Relaxed point defects in La7YAl8O24 (Pm-3m)

Each is one defect in a periodic cell, named by the atoms that it adds and removes. Nearby atoms may have rearranged, and its site needn't be the most stable one. Unless it was free, the lattice is the bulk crystal's, which may come from another functional.

One O vacancy (Al16La14O47Y2), relaxed in HSE06:
79
Lattice="7.5294 7.5294 0 7.5294 0 7.5294 -15.0588 -15.0588 -15.0588" pbc="T T T"
Al -13.163 -13.163 -13.163
O -5.765 -7.522 -13.171
O -9.637 -11.295 -13.125
Y -11.294 -11.361 -11.361
O -9.637 -13.125 -11.295
La -7.53 -11.288 -11.288
O -9.208 -9.405 -11.298
O -5.853 -9.409 -11.298
La -7.526 -7.558 -11.296
O -5.422 -5.596 -11.295
O -9.208 -11.298 -9.405
O -5.853 -11.298 -9.409
Al -5.632 -9.43 -9.43
O -5.455 -7.533 -9.418
O -2.074 -7.533 -9.418
Al -5.634 -5.638 -9.415
Al -1.895 -5.638 -9.415
O -3.765 -5.447 -9.265
O -7.533 -9.234 -9.234
La -7.526 -11.296 -7.558
O -5.765 -13.171 -7.522
O -5.455 -9.418 -7.533
O -2.074 -9.418 -7.533
La -3.765 -7.527 -7.527
O -1.715 -5.642 -7.528
O -3.765 -5.82 -5.82
O -0.004 -2.048 -5.835
O -5.422 -11.295 -5.596
Al -5.634 -9.415 -5.638
Al -1.895 -9.415 -5.638
O -1.715 -7.528 -5.642
Al -5.639 -5.642 -5.642
Al -1.89 -5.642 -5.642
O -2.095 -3.77 -5.599
Al -1.901 -1.9 -5.636
O 1.715 0.002 -5.642
O 0.011 -5.488 -5.488
O -3.765 -9.265 -5.447
O -2.095 -5.599 -3.77
Y -3.765 -3.815 -3.815
La 0.001 -3.758 -3.758
O -1.676 -1.88 -3.768
O 1.678 -1.876 -3.769
La -0.003 -0.028 -3.767
La 3.765 -0.003 -3.756
O 2.095 1.93 -3.77
O 3.765 -2.152 -2.152
O -0.004 -5.835 -2.048
Al -1.901 -5.636 -1.9
O -1.676 -3.768 -1.88
O 1.678 -3.769 -1.876
Al -1.897 -1.9 -1.9
Al 1.903 -1.899 -1.899
Al 5.627 -1.899 -1.899
O 2.081 -0.002 -1.887
O 5.448 -0.002 -1.887
Al 1.901 1.893 -1.9
O 3.765 2.095 -1.765
O 0.003 -1.705 -1.705
O 1.715 -5.642 0.002
La -0.003 -3.767 -0.028
La 3.765 -3.756 -0.003
O 2.081 -1.887 -0.002
O 5.448 -1.887 -0.002
La 0.012 0.005 0.005
La 3.765 0.032 0.032
La 7.517 0.005 0.005
O 5.765 1.888 0.008
La 3.765 3.758 0.006
O 7.533 5.481 1.694
O 2.095 -3.77 1.93
Al 1.901 -1.9 1.893
O 5.765 0.008 1.888
Al 5.634 1.896 1.896
O 7.518 2.041 2.041
O 3.765 -1.765 2.095
La 3.765 0.006 3.758
O 11.294 5.38 5.38
O 7.533 1.694 5.481

One interstitial Co atom (Al16CoLa14O48Y2, charge +3, atomic moments summing to 1.9 μB), loosely relaxed in r2SCAN:
81
Lattice="7.5492 7.5492 0 7.5492 0 -7.5492 0 7.5492 -7.5492" pbc="T T T"
Al 9.398 9.387 -13.204
O 9.533 11.318 -13.238
O 13.109 11.32 -13.191
Al 13.257 13.243 -13.223
Co 11.32 11.314 -13.117
O 7.564 9.447 -13.028
O 11.322 13.09 -13.012
O 5.839 5.654 -11.328
O 9.184 5.678 -11.342
La 7.533 7.524 -11.322
La 3.775 7.55 -11.304
O 9.677 9.51 -11.31
O 12.957 9.473 -11.31
La 7.54 11.324 -11.313
Y 11.316 11.193 -10.629
O 7.548 9.409 -9.631
O 11.322 13.186 -9.581
Al 9.402 5.675 -9.491
O 9.467 7.537 -9.463
Al 5.683 9.398 -9.487
O 5.663 3.762 -9.405
Al 5.675 5.668 -9.425
O 5.662 7.533 -9.422
O 13.171 7.536 -9.42
O 3.77 9.372 -9.35
Al 9.396 9.389 -9.412
Al 13.244 9.389 -9.412
O 9.437 11.31 -9.364
Al 9.418 13.216 -9.426
O 7.541 5.656 -9.246
O 11.32 9.468 -9.2
O 7.551 13.198 -9.248
O 9.274 1.886 -7.568
La 7.527 3.76 -7.579
O 13.003 5.614 -7.576
O 9.645 5.654 -7.577
La 3.769 7.528 -7.588
La 7.529 7.532 -7.566
La 11.316 7.56 -7.558
O 5.82 9.479 -7.569
La 7.561 11.308 -7.575
La 7.562 15.082 -7.568
O 5.866 1.88 -7.536
O 5.469 5.644 -7.528
O 2.075 5.685 -7.529
O 9.226 9.389 -7.537
La 3.776 3.792 -7.401
O 7.555 5.621 -5.869
O 3.77 9.545 -5.864
O 7.538 13.172 -5.866
O 11.321 9.439 -5.834
Al 5.669 1.868 -5.66
Al 9.385 5.694 -5.672
O 13.184 7.526 -5.686
O 5.606 7.555 -5.693
Al 5.695 9.386 -5.656
Al 9.425 9.418 -5.661
O 1.908 3.762 -5.645
O 5.629 3.763 -5.592
Al 1.883 5.656 -5.646
Al 5.661 5.657 -5.644
O 9.458 7.526 -5.64
O 1.934 7.554 -5.65
O 7.527 9.445 -5.474
O 3.772 5.581 -5.407
Y 3.777 3.689 -3.952
O 2.097 1.91 -3.799
O 5.448 1.861 -3.8
La 0.013 3.769 -3.761
O 9.256 5.61 -3.78
O 5.907 5.725 -3.792
La 3.777 7.512 -3.767
La 7.567 7.525 -3.772
O 3.771 5.563 -2.203
O 7.542 9.4 -2.084
O 1.85 3.758 -1.963
O 5.671 3.758 -2.019
Al 1.86 1.849 -1.937
Al 5.69 5.675 -1.943
O 9.429 7.531 -1.92
La 3.776 3.8 -0.55

One interstitial Co atom (Al16CoLa14O48Y2, charge +1), loosely relaxed in r2SCAN:
81
Lattice="7.5492 7.5492 0 7.5492 0 -7.5492 0 7.5492 -7.5492" pbc="T T T"
Al 9.431 9.432 -13.202
O 9.414 11.334 -13.163
Co 11.317 11.345 -13.153
Al 13.22 13.227 -13.216
O 5.66 7.549 -13.147
O 11.317 13.232 -13.052
O 7.56 9.431 -13.033
O 5.812 5.592 -11.321
O 9.22 5.756 -11.339
La 7.545 7.534 -11.332
O 9.653 9.428 -11.304
O 12.991 9.545 -11.295
La 7.566 11.325 -11.325
La 15.08 11.327 -11.337
La 11.322 15.075 -11.323
Y 11.34 11.229 -10.759
O 7.552 9.416 -9.627
O 11.32 13.2 -9.574
Al 9.423 5.672 -9.487
O 5.67 7.543 -9.513
Al 5.679 9.42 -9.48
O 5.701 11.316 -9.456
O 9.435 11.325 -9.452
Al 5.674 5.671 -9.429
O 1.878 7.545 -9.383
O 9.466 7.546 -9.383
Al 9.412 9.414 -9.416
Al 13.237 9.41 -9.409
Al 9.423 13.223 -9.427
O 5.643 3.773 -9.341
O 7.548 5.642 -9.266
O 3.778 9.381 -9.348
O 7.554 13.217 -9.259
O 11.321 9.468 -9.225
O 9.273 1.965 -7.573
O 9.612 5.595 -7.593
O 13.031 5.726 -7.581
La 7.55 7.54 -7.558
La 3.762 7.573 -7.565
O 5.822 9.38 -7.568
La 7.52 11.331 -7.561
O 5.851 1.819 -7.537
La 7.551 3.777 -7.55
O 2.065 5.609 -7.527
O 5.481 5.741 -7.538
La 0.014 7.539 -7.546
La 11.322 7.542 -7.545
O 9.243 9.499 -7.539
La 3.779 3.798 -7.44
O 7.549 5.665 -5.855
O 3.773 9.452 -5.839
O 11.322 9.451 -5.837
O 7.544 13.206 -5.842
Al 5.663 1.89 -5.652
O 5.656 3.777 -5.707
Al 9.416 5.681 -5.672
O 9.437 7.547 -5.737
O 1.915 7.558 -5.719
Al 9.428 9.429 -5.658
O 5.67 11.332 -5.729
O 1.926 3.771 -5.552
Al 1.885 5.664 -5.648
Al 5.661 5.664 -5.646
O 5.633 7.561 -5.603
Al 5.665 9.431 -5.65
O 7.536 9.438 -5.489
O 3.776 5.587 -5.417
Y 3.73 3.732 -3.887
O 2.089 1.829 -3.794
O 5.436 1.985 -3.793
O 5.893 5.63 -3.79
O 9.261 5.719 -3.773
La 3.777 7.548 -3.783
La 7.556 7.539 -3.79
O 3.782 5.59 -2.179
O 1.918 3.763 -2.061
O 7.548 9.434 -2.07
O 5.643 7.549 -1.955
Al 1.872 1.866 -1.93
Al 5.68 5.671 -1.938
La 3.783 3.787 -0.419

One interstitial Co atom (Al16CoLa14O48Y2, charge -1), loosely relaxed in r2SCAN:
81
Lattice="7.5492 7.5492 0 7.5492 0 -7.5492 0 7.5492 -7.5492" pbc="T T T"
O 7.558 5.848 -13.371
Al 9.399 9.416 -13.202
Co 11.034 11.285 -13.239
Al 13.2 13.15 -13.204
O 7.53 9.242 -13.03
O 11.311 13.191 -12.989
O 5.822 5.643 -11.312
O 9.25 5.596 -11.328
La 7.55 7.495 -11.338
O 9.626 9.534 -11.317
O 13.02 9.502 -11.314
La 7.573 11.311 -11.329
La 11.323 15.07 -11.33
Y 11.382 11.271 -10.873
O 7.55 9.463 -9.605
O 11.329 13.234 -9.598
Al 9.442 5.661 -9.461
O 9.428 7.549 -9.519
Al 5.671 9.419 -9.478
O 5.641 3.779 -9.409
Al 5.678 5.671 -9.423
O 5.712 7.543 -9.423
Al 9.432 9.423 -9.443
Al 13.236 9.426 -9.425
O 9.499 11.329 -9.378
Al 9.431 13.223 -9.443
O 7.552 5.647 -9.261
O 3.776 9.348 -9.328
O 11.335 9.434 -9.275
O 7.552 13.173 -9.267
O 9.262 1.811 -7.555
La 7.55 3.78 -7.572
O 9.6 5.75 -7.563
O 13.06 5.656 -7.576
O 9.289 9.371 -7.557
O 5.813 9.476 -7.574
La 7.574 11.33 -7.557
O 5.83 1.897 -7.542
La 3.784 3.8 -7.494
O 2.073 5.724 -7.543
O 5.476 5.652 -7.533
La 11.319 7.545 -7.531
La 15.087 7.546 -7.545
La 3.768 7.592 -7.549
La 7.543 7.577 -7.546
O 7.532 5.85 -5.848
O 3.757 9.368 -5.81
O 11.325 9.575 -5.822
Al 5.663 1.872 -5.654
O 9.007 3.779 -5.715
Al 9.409 5.671 -5.662
O 13.067 7.534 -5.682
O 5.541 7.564 -5.686
Al 9.442 9.439 -5.657
Al 5.642 9.51 -5.655
O 6.134 11.332 -5.688
O 9.324 11.327 -5.744
O 5.763 3.772 -5.607
Al 1.886 5.661 -5.645
Al 5.665 5.674 -5.649
O 1.998 7.53 -5.587
O 9.557 7.563 -5.597
O 7.568 9.258 -5.493
O 3.777 5.475 -5.419
O 5.44 1.881 -3.792
O 2.118 2.02 -3.789
Y 3.819 3.733 -3.816
La 0.031 3.752 -3.783
O 9.247 5.623 -3.774
O 5.864 5.727 -3.79
La 7.552 7.531 -3.793
La 3.78 7.582 -3.804
O 5.606 3.771 -2.051
O 3.782 5.642 -2.146
O 7.554 9.45 -2.073
O 9.396 7.551 -1.966
Al 1.887 1.884 -1.909
O 1.906 3.77 -1.87
Al 5.672 5.676 -1.934
O 5.678 7.556 -1.882
La 3.849 3.791 -0.275

One interstitial Co atom (Al16CoLa14O48Y2, atomic moments summing to 1 μB), loosely relaxed in r2SCAN:
81
Lattice="7.5492 7.5492 0 7.5492 0 -7.5492 0 7.5492 -7.5492" pbc="T T T"
Al 9.439 9.436 -13.205
Co 11.339 11.353 -13.16
Al 13.22 13.222 -13.217
O 9.448 7.547 -13.103
O 11.329 13.348 -13.075
O 7.553 9.407 -13.031
O 9.228 5.569 -11.337
O 5.818 5.732 -11.324
La 7.548 7.524 -11.345
O 12.996 9.422 -11.306
O 9.644 9.573 -11.306
La 7.588 11.315 -11.346
La 11.326 15.081 -11.33
Y 11.293 11.237 -10.797
O 7.55 9.427 -9.621
O 11.328 13.192 -9.574
Al 9.42 5.665 -9.48
O 9.465 7.546 -9.547
Al 5.674 9.419 -9.474
O 13.212 11.326 -9.484
O 9.373 3.768 -9.391
Al 5.672 5.672 -9.43
O 5.662 7.546 -9.369
O 13.176 7.546 -9.371
Al 9.415 9.411 -9.419
Al 13.229 9.416 -9.421
Al 9.429 13.224 -9.428
O 7.541 5.683 -9.266
O 3.77 9.398 -9.344
O 9.451 11.323 -9.313
O 7.553 13.204 -9.281
O 11.324 9.469 -9.233
O 9.277 1.791 -7.57
La 7.562 3.781 -7.552
O 13.059 5.599 -7.588
O 9.596 5.768 -7.576
La 3.774 7.57 -7.564
O 5.825 9.508 -7.572
O 5.848 1.967 -7.544
La 3.775 3.795 -7.455
O 5.494 5.59 -7.528
O 2.062 5.772 -7.542
La 0.003 7.548 -7.544
La 7.534 7.542 -7.537
La 11.33 7.541 -7.523
O 9.253 9.326 -7.549
La 7.53 11.33 -7.537
O 9.305 3.778 -5.773
O 7.545 5.687 -5.826
O 3.773 9.34 -5.841
O 11.321 9.457 -5.835
O 9.41 11.323 -5.774
O 7.553 13.258 -5.848
Al 5.671 1.881 -5.659
Al 9.438 5.667 -5.661
O 5.647 7.547 -5.732
O 13.232 7.56 -5.748
Al 5.657 9.44 -5.653
Al 9.429 9.438 -5.657
Al 1.88 5.661 -5.649
Al 5.662 5.665 -5.646
O 9.42 7.557 -5.554
O 5.817 11.331 -5.612
O 5.636 3.771 -5.531
O 7.545 9.393 -5.479
O 3.769 5.572 -5.423
O 5.455 1.829 -3.793
O 2.113 2.052 -3.796
Y 3.829 3.742 -3.845
O 9.302 5.55 -3.768
O 5.859 5.756 -3.784
La 7.547 7.531 -3.795
La 3.78 7.565 -3.801
La 7.535 11.32 -3.789
O 3.764 5.581 -2.169
O 5.639 3.763 -2.069
O 7.546 9.405 -2.083
O 9.428 7.547 -2.015
Al 1.875 1.878 -1.929
Al 5.669 5.666 -1.929
La 3.773 3.785 -0.342

One interstitial Co atom (Al16CoLa14O48Y2, charge +2, atomic moments summing to 1 μB), loosely relaxed in r2SCAN:
81
Lattice="7.5492 7.5492 0 7.5492 0 -7.5492 0 7.5492 -7.5492" pbc="T T T"
Al 9.409 9.413 -13.204
O 13.209 11.319 -13.18
Al 13.244 13.217 -13.222
Co 11.323 11.315 -13.123
O 7.557 9.418 -13.026
O 11.325 13.108 -13.034
O 5.834 5.679 -11.32
O 9.185 5.65 -11.342
La 7.538 7.524 -11.332
O 9.673 9.524 -11.303
O 12.96 9.45 -11.302
La 7.56 11.317 -11.325
La 11.323 15.08 -11.313
Y 11.311 11.206 -10.678
O 7.55 9.418 -9.633
O 11.323 13.186 -9.576
Al 9.409 5.668 -9.492
O 9.467 7.538 -9.486
Al 5.681 9.402 -9.487
O 5.658 3.764 -9.423
Al 5.676 5.666 -9.421
O 5.662 7.533 -9.405
O 13.17 7.536 -9.407
O 3.769 9.37 -9.352
Al 9.402 9.394 -9.411
Al 13.238 9.395 -9.412
Al 9.417 13.214 -9.421
O 9.448 11.311 -9.348
O 7.543 5.655 -9.245
O 11.32 9.467 -9.204
O 7.549 13.188 -9.249
O 9.269 1.851 -7.573
La 7.544 3.76 -7.568
O 13.009 5.61 -7.588
O 9.639 5.685 -7.585
La 3.769 7.547 -7.578
La 7.534 7.536 -7.557
La 11.315 7.554 -7.552
O 5.827 9.479 -7.576
La 7.544 11.309 -7.562
La 7.555 15.086 -7.557
O 5.862 1.9 -7.536
O 5.473 5.634 -7.525
O 2.075 5.71 -7.529
O 9.231 9.37 -7.537
La 3.777 3.795 -7.411
O 7.549 5.65 -5.863
O 3.77 9.53 -5.869
O 7.544 13.204 -5.865
O 11.32 9.459 -5.83
Al 5.667 1.865 -5.657
O 9.438 3.768 -5.712
Al 9.4 5.667 -5.67
O 13.166 7.523 -5.706
O 5.593 7.557 -5.699
Al 5.683 9.415 -5.654
Al 9.427 9.418 -5.657
O 9.441 11.311 -5.674
O 5.634 3.76 -5.572
Al 1.884 5.655 -5.645
Al 5.66 5.656 -5.643
O 9.475 7.523 -5.621
O 1.95 7.556 -5.622
O 7.535 9.413 -5.473
O 3.772 5.556 -5.403
Y 3.787 3.688 -3.924
O 5.445 1.839 -3.798
O 2.103 1.936 -3.797
O 9.264 5.595 -3.769
O 5.902 5.737 -3.792
La 3.776 7.522 -3.775
La 7.567 7.523 -3.779
La 7.542 11.314 -3.772
O 3.768 5.57 -2.205
O 7.541 9.403 -2.088
O 5.656 3.756 -2.04
Al 1.861 1.853 -1.936
O 1.844 3.756 -1.938
Al 5.682 5.667 -1.944
O 9.429 7.531 -1.942
La 3.775 3.797 -0.515

One interstitial Co atom (Al16CoLa14O48Y2, charge +4, atomic moments summing to 2.8 μB), loosely relaxed in r2SCAN:
81
Lattice="7.5492 7.5492 0 7.5492 0 -7.5492 0 7.5492 -7.5492" pbc="T T T"
Al 9.397 9.385 -13.202
O 9.534 11.316 -13.241
O 13.11 11.321 -13.19
Al 13.257 13.245 -13.225
Co 11.322 11.313 -13.126
O 7.562 9.452 -13.049
O 11.323 13.093 -13.041
O 5.809 5.657 -11.329
O 9.214 5.663 -11.343
La 7.536 7.529 -11.315
La 3.777 7.555 -11.304
O 9.653 9.513 -11.309
O 12.977 9.464 -11.309
La 7.533 11.318 -11.31
Y 11.31 11.206 -10.628
O 7.55 9.412 -9.605
O 11.322 13.183 -9.555
Al 9.407 5.672 -9.492
O 9.469 7.537 -9.469
Al 5.684 9.399 -9.487
O 5.66 3.761 -9.413
Al 5.677 5.666 -9.423
O 5.653 7.533 -9.411
O 13.169 7.535 -9.411
O 3.77 9.38 -9.387
Al 9.4 9.39 -9.409
Al 13.239 9.392 -9.412
O 9.442 11.309 -9.355
Al 9.416 13.215 -9.421
O 7.543 5.659 -9.267
O 7.548 13.195 -9.269
O 11.32 9.466 -9.215
O 9.303 1.881 -7.566
La 7.523 3.761 -7.584
O 13.022 5.61 -7.578
O 9.63 5.66 -7.577
La 3.768 7.524 -7.589
La 7.531 7.53 -7.57
La 11.317 7.575 -7.561
O 5.794 9.487 -7.567
La 7.571 11.31 -7.576
La 7.559 15.082 -7.571
O 5.837 1.896 -7.534
O 5.494 5.634 -7.527
O 2.051 5.694 -7.529
O 9.252 9.383 -7.534
La 3.776 3.787 -7.392
O 7.555 5.615 -5.849
O 3.77 9.539 -5.835
O 11.32 9.451 -5.801
O 7.539 13.17 -5.846
Al 5.668 1.869 -5.658
O 1.914 3.762 -5.654
Al 9.386 5.693 -5.672
O 13.179 7.528 -5.697
O 5.609 7.551 -5.698
Al 5.695 9.384 -5.655
Al 9.425 9.42 -5.658
O 5.617 3.761 -5.577
Al 1.883 5.654 -5.647
Al 5.661 5.654 -5.644
O 9.462 7.527 -5.635
O 1.932 7.551 -5.639
O 7.529 9.447 -5.493
O 3.772 5.573 -5.427
Y 3.774 3.699 -3.958
O 5.484 1.844 -3.798
O 2.068 1.917 -3.797
La 0.018 3.766 -3.76
O 9.286 5.599 -3.778
O 5.884 5.727 -3.793
La 3.779 7.505 -3.769
La 7.563 7.53 -3.767
O 3.771 5.572 -2.194
O 7.541 9.399 -2.059
O 1.844 3.759 -1.961
O 5.668 3.757 -2.036
Al 1.859 1.851 -1.937
Al 5.686 5.672 -1.945
O 9.436 7.531 -1.928
La 3.775 3.799 -0.569

One interstitial K atom (Al16KLa14O48Y2, charge +1), loosely relaxed in r2SCAN:
81
Lattice="7.5492 7.5492 0 7.5492 0 -7.5492 0 7.5492 -7.5492" pbc="T T T"
Al 9.374 9.37 -13.253
Al 13.252 13.241 -13.297
O 7.481 9.342 -13.158
O 11.301 9.547 -13.212
O 11.349 13.005 -12.909
O 9.245 5.637 -11.332
O 5.986 5.67 -11.33
La 7.55 7.529 -11.335
La 11.271 7.538 -11.336
O 9.308 9.132 -11.335
K 10.118 11.232 -11.341
Y 12.415 11.427 -11.315
La 11.304 15.026 -11.338
O 11.352 12.964 -9.752
O 2.032 7.512 -9.501
O 7.484 9.28 -9.503
O 11.308 9.604 -9.464
O 5.719 11.302 -9.484
O 5.899 3.76 -9.445
O 9.341 3.758 -9.387
Al 9.461 5.65 -9.417
Al 5.706 5.703 -9.363
O 5.511 7.524 -9.437
O 9.574 7.511 -9.402
O 13.055 7.531 -9.445
Al 5.612 9.406 -9.423
Al 9.377 9.37 -9.419
Al 13.235 9.376 -9.432
Al 9.383 13.197 -9.438
O 3.768 9.534 -9.299
O 9.159 11.293 -9.25
O 7.568 5.775 -9.201
O 7.496 13.325 -9.213
O 5.729 1.882 -7.585
La 7.52 3.751 -7.55
O 5.409 5.616 -7.551
O 12.956 5.62 -7.563
O 2.135 5.679 -7.585
La 11.3 7.575 -7.563
O 9.354 9.349 -7.554
La 7.516 11.298 -7.559
La 11.272 11.306 -7.606
La 11.272 3.759 -7.516
O 9.687 5.694 -7.535
La 3.748 7.578 -7.543
La 7.563 7.563 -7.533
O 5.731 9.427 -7.533
O 9.21 3.744 -5.899
O 7.495 5.722 -5.904
O 7.569 13.263 -5.915
O 11.319 9.466 -5.815
Al 5.613 1.854 -5.692
Al 9.385 5.648 -5.683
Al 1.91 5.65 -5.701
Al 5.612 5.652 -5.678
O 1.958 7.508 -5.722
O 5.565 7.533 -5.674
O 13.12 7.52 -5.679
Al 5.681 9.382 -5.686
Al 9.477 9.396 -5.685
O 5.845 11.307 -5.674
O 9.419 11.307 -5.704
O 5.64 3.754 -5.614
O 9.526 7.515 -5.618
O 7.593 9.335 -5.562
O 3.761 5.55 -5.405
O 5.463 1.913 -3.782
O 2.105 1.991 -3.781
La 0.328 3.69 -3.789
Y 3.824 3.74 -3.804
La 7.274 3.723 -3.786
O 5.827 5.643 -3.782
O 9.045 5.723 -3.785
La 7.514 7.508 -3.787
O 5.676 9.403 -3.785
O 3.762 5.474 -2.167
O 7.59 9.279 -2.008
Al 1.927 1.848 -1.881
Al 5.611 5.647 -1.888
La 0.013 0.009 -0.018
O 1.798 1.784 -0.018

One O vacancy (Al16La14O47Y2, charge +2), loosely relaxed in r2SCAN:
79
Lattice="7.5492 7.5492 0 7.5492 0 -7.5492 0 7.5492 -7.5492" pbc="T T T"
O 9.499 9.459 -15.041
O 5.849 7.55 -13.221
O 9.388 7.608 -13.247
Al 9.276 9.472 -13.19
O 12.885 11.269 -13.156
Al 13.182 13.191 -13.206
O 9.79 11.256 -13.136
O 9.683 9.421 -11.382
O 12.934 9.44 -11.392
La 7.591 3.809 -11.313
O 5.772 5.662 -11.334
O 9.29 5.704 -11.326
La 7.519 7.526 -11.31
Y 11.319 11.316 -11.244
O 11.325 12.996 -9.58
O 5.84 3.762 -9.495
Al 5.653 5.64 -9.46
O 7.546 9.254 -9.511
Al 13.181 9.439 -9.451
O 9.255 11.315 -9.501
Al 9.446 13.189 -9.459
O 9.235 3.772 -9.445
Al 9.439 5.648 -9.449
O 2.07 7.543 -9.419
O 5.478 7.546 -9.424
O 9.619 7.543 -9.4
O 13.029 7.547 -9.419
Al 5.633 9.443 -9.447
Al 9.461 9.438 -9.448
O 11.321 9.658 -9.361
O 5.866 11.318 -9.431
O 7.541 5.829 -9.333
La 7.505 3.795 -7.603
O 1.989 5.614 -7.553
O 5.557 5.626 -7.553
O 9.545 5.628 -7.553
O 13.104 5.642 -7.555
La 3.775 7.46 -7.598
La 7.576 7.531 -7.564
La 7.587 11.344 -7.595
O 5.744 1.915 -7.55
La 3.775 3.748 -7.52
La 11.325 7.555 -7.519
O 5.582 9.446 -7.486
O 9.352 9.478 -7.548
O 7.552 5.471 -5.777
O 7.551 13.033 -5.779
Al 5.641 1.894 -5.653
Al 9.467 5.64 -5.657
O 9.246 7.549 -5.684
O 5.718 7.603 -5.679
O 11.324 9.25 -5.744
Al 9.457 9.441 -5.654
O 7.51 2.093 -5.576
O 2.132 3.771 -5.567
O 5.413 3.773 -5.577
Al 1.914 5.645 -5.648
Al 5.634 5.642 -5.647
O 3.773 5.814 -5.551
O 11.323 5.864 -5.563
Al 5.819 9.473 -5.641
O 7.584 9.634 -5.571
O 2.011 1.893 -3.775
O 5.536 1.91 -3.773
Y 3.772 3.664 -3.807
La 7.507 3.808 -3.761
O 5.805 5.691 -3.775
O 9.326 5.67 -3.786
La 7.582 7.518 -3.762
La 11.329 7.547 -3.789
La 3.772 7.449 -3.714
O 3.775 5.413 -2.094
O 7.548 9.249 -1.977
Al 1.912 1.894 -1.901
O 3.771 2.124 -1.889
Al 5.658 5.647 -1.899
O 7.554 5.827 -1.786
La 3.773 3.829 -0.077
La 7.523 7.533 -0.015

One O vacancy (Al16La14O47Y2), loosely relaxed in r2SCAN:
79
Lattice="7.5492 7.5492 0 7.5492 0 -7.5492 0 7.5492 -7.5492" pbc="T T T"
O 5.8 7.549 -13.243
O 9.348 7.559 -13.16
Al 9.447 9.45 -13.199
O 9.639 11.321 -13.213
Al 13.2 13.209 -13.204
O 7.562 9.573 -13.056
O 13.018 11.321 -13.136
O 11.324 13.324 -13.005
Y 11.319 11.277 -11.397
La 7.548 3.777 -11.32
O 9.248 5.605 -11.329
O 5.857 5.703 -11.329
La 7.553 7.518 -11.324
La 3.779 7.551 -11.313
O 9.653 9.539 -11.326
O 12.996 9.453 -11.327
La 7.55 11.327 -11.316
O 11.325 12.967 -9.688
O 7.547 9.267 -9.601
O 5.845 3.771 -9.469
Al 5.642 5.646 -9.455
Al 9.453 5.645 -9.454
O 2.061 7.549 -9.491
O 9.606 7.545 -9.494
Al 5.643 9.445 -9.456
O 5.845 11.319 -9.475
Al 9.456 13.194 -9.452
O 9.25 3.775 -9.384
O 5.485 7.547 -9.408
O 13.042 7.55 -9.406
Al 9.448 9.446 -9.439
Al 13.198 9.449 -9.442
O 9.247 11.32 -9.371
O 7.547 5.822 -9.272
O 11.322 9.618 -9.293
O 7.551 13.369 -9.266
La 3.775 3.784 -7.558
La 7.547 3.775 -7.576
O 13.025 5.624 -7.552
O 2.083 5.71 -7.552
O 9.619 5.708 -7.551
La 11.321 7.558 -7.554
La 7.538 11.322 -7.564
O 5.823 1.933 -7.548
O 9.328 1.85 -7.541
O 5.477 5.623 -7.549
La 0.012 7.555 -7.547
La 3.776 7.585 -7.527
La 7.54 7.551 -7.545
O 9.274 9.387 -7.548
O 5.773 9.473 -7.541
O 7.546 5.512 -5.842
O 11.324 9.286 -5.831
O 7.553 13.08 -5.844
Al 5.654 1.893 -5.657
O 2.068 3.769 -5.682
Al 1.906 5.644 -5.655
Al 9.447 5.657 -5.651
O 5.757 7.556 -5.687
Al 9.443 9.442 -5.658
O 5.47 3.771 -5.572
Al 5.646 5.644 -5.649
O 9.296 7.549 -5.599
Al 5.654 9.447 -5.648
O 7.537 9.571 -5.507
O 3.775 5.752 -5.447
O 5.46 1.893 -3.781
O 2.098 1.996 -3.781
Y 3.77 3.741 -3.828
O 9.245 5.61 -3.777
O 5.861 5.701 -3.775
La 7.551 7.524 -3.769
La 3.781 7.56 -3.78
O 3.776 5.415 -2.145
O 7.556 9.271 -2.049
Al 1.906 1.902 -1.907
Al 5.647 5.646 -1.903
O 3.773 2.08 -1.771
La 3.772 3.769 -0.003

One O vacancy (Al16La14O47Y2, charge +1, atomic moments summing to 0.4 μB), loosely relaxed in r2SCAN:
79
Lattice="7.5492 7.5492 0 7.5492 0 -7.5492 0 7.5492 -7.5492" pbc="T T T"
O 5.8 7.549 -13.236
O 9.367 7.579 -13.162
Al 9.34 9.456 -13.191
O 9.686 11.288 -13.225
Al 13.192 13.2 -13.205
O 12.968 11.29 -13.146
O 11.324 13.33 -13.016
O 12.946 9.446 -11.361
O 9.704 9.525 -11.359
La 7.57 3.792 -11.301
O 9.253 5.62 -11.328
O 5.841 5.683 -11.33
La 7.533 7.509 -11.317
Y 11.317 11.337 -11.34
O 11.325 12.997 -9.663
O 7.551 9.277 -9.605
O 5.824 3.769 -9.483
Al 5.646 5.647 -9.454
Al 9.448 5.647 -9.452
O 2.047 7.548 -9.493
O 9.596 7.545 -9.489
Al 5.641 9.448 -9.452
Al 13.189 9.447 -9.453
O 5.837 11.321 -9.46
Al 9.452 13.194 -9.452
O 9.255 3.775 -9.375
O 5.5 7.549 -9.411
O 13.049 7.549 -9.411
Al 9.457 9.444 -9.45
O 9.269 11.318 -9.393
O 7.545 5.811 -9.278
O 11.322 9.604 -9.287
O 7.553 13.359 -9.275
La 7.527 3.78 -7.585
O 5.489 5.626 -7.55
O 13.038 5.629 -7.552
O 2.066 5.706 -7.552
O 9.612 5.704 -7.552
La 7.559 7.543 -7.555
La 3.775 7.553 -7.556
La 7.56 11.324 -7.579
La 11.325 11.321 -7.552
O 9.345 1.844 -7.52
O 5.822 1.927 -7.55
La 11.322 7.566 -7.542
O 9.275 9.394 -7.549
O 5.755 9.469 -7.521
O 7.551 5.512 -5.835
O 11.324 9.293 -5.828
O 7.549 13.07 -5.834
Al 5.644 1.895 -5.655
O 2.068 3.774 -5.675
Al 1.908 5.649 -5.654
Al 5.643 5.649 -5.65
Al 9.458 5.648 -5.654
O 5.733 7.578 -5.69
Al 9.455 9.444 -5.656
O 5.471 3.776 -5.58
O 9.298 7.549 -5.602
Al 5.76 9.454 -5.642
O 7.529 2.034 -5.497
O 3.775 5.755 -5.46
O 7.569 9.579 -5.493
La 3.783 0.01 -3.781
O 5.455 1.903 -3.776
O 2.102 1.992 -3.776
Y 3.771 3.734 -3.842
O 9.265 5.595 -3.78
O 5.854 5.706 -3.776
La 3.779 7.515 -3.756
La 7.568 7.508 -3.764
La 7.529 3.793 -3.75
O 3.776 5.428 -2.132
O 7.55 9.278 -2.056
Al 1.908 1.902 -1.902
Al 5.652 5.649 -1.902
O 3.773 2.062 -1.758
La 3.775 3.797 -0.043
La 7.542 7.545 -0.005
